Relaxed structures from a DFT study of atomic H adsorbed on bare amorphous InGaZnO4

They can include metastable forms and reference structures, such as a clean host or a free molecule. Learned potentials proposed many of the starting structures, and made any amorphous part.

A slab (Ga12H7In12O51Zn12, net moment 1 μB), relaxed in r2SCAN+rVV10 with the first 49 atoms held:
94
Lattice="10.829 0 0 0.3179 10.7511 0 0 0 28" pbc="T T F"
H 6.159 1.301 5.038
H 9.985 6.903 5
O 6.706 1.677 5.732
H 1.831 8.44 5.737
O 10.09 6.826 5.95
H 6.772 5.285 6.134
O 8.868 9.608 6.05
O 2.513 8.651 6.381
H 3.297 10.146 6.561
Zn 3.717 7.121 6.902
Zn 6.086 3.032 7.03
O 6.423 4.947 6.963
O 2.601 5.678 7.016
In 7.698 0.346 7.124
Zn 0.766 6.134 7.088
Ga 9.493 8.29 7.071
O 3.888 10.652 7.162
O 5.386 7.717 7.442
O 4.489 2.702 8.114
O 0.259 7.92 8.051
O 1.716 3.176 8.243
Zn 1.709 9.127 8.236
Ga 4.83 9.322 8.173
O 7.258 2.042 8.269
In 2.622 1.39 8.402
H 9.552 5.044 8.396
O 10.501 5.272 8.447
O 8.415 7.617 8.45
O 6.345 10.305 8.376
In 3.377 4.463 8.578
In 6.727 6.307 8.645
O 9.246 10.389 8.787
O 0.994 0.127 8.881
O 3.435 8.629 9.243
In 5.629 1.426 9.6
O 8.09 4.944 9.619
O 4.987 5.459 9.582
Ga 10.218 0.599 9.681
O 9.913 2.411 9.734
Zn 8.079 2.971 9.749
In 10.23 7.105 9.838
In 7.68 9.351 9.783
In 0.573 3.853 9.89
O 3.678 0.929 10.12
O 2.184 5.177 10.183
Zn 4.381 7.154 10.381
O 6.287 7.765 10.385
O 6.467 2.804 10.964
Zn 2.419 8.977 10.968
O 6.533 0.055 11.021
O 0.61 8.408 11.003
O 10.438 5.529 11.213
O 8.818 8.29 11.202
Zn 5.696 4.563 11.265
Ga 8.692 5.013 11.412
O 9.973 0.286 11.541
O 1.515 2.492 11.486
Ga 2.932 1.27 11.777
O 3.229 7.322 11.922
Ga 7.118 7.513 12.123
Ga 10.205 9.241 12.077
In 2.361 5.405 12.206
O 7.149 5.657 12.179
O 9.007 3.431 12.314
O 2.858 10.279 12.291
In 10.623 2.04 12.611
O 4.262 4.609 12.601
In 6.34 1.165 12.686
O 4.294 1.723 12.966
O 5.797 8.381 13.265
Zn 3.908 8.43 13.377
O 8.355 7.801 13.587
O 1.161 4.595 13.794
Ga 4.722 3.359 13.858
O 10.661 9.581 13.88
O 6.517 2.886 13.966
Ga 8.245 3.39 14.021
Zn 1.885 10.361 13.986
O 1.215 1.427 14.13
O 7.461 10.636 14.245
Zn 9.016 0.148 14.431
O 9.38 1.988 14.425
Ga 7.043 8.879 14.548
O 2.519 8.695 14.679
Zn 0.801 8.056 14.805
O 8.848 4.931 14.886
In 2.026 3.01 15.04
Ga 10.712 5.067 15.022
Ga 8.576 6.813 15.138
O 3.888 3.495 15.446
O 10.46 6.821 15.521
O 7.413 7.873 16.035
O 0.555 3.907 16.358
H 0.839 4.323 17.18
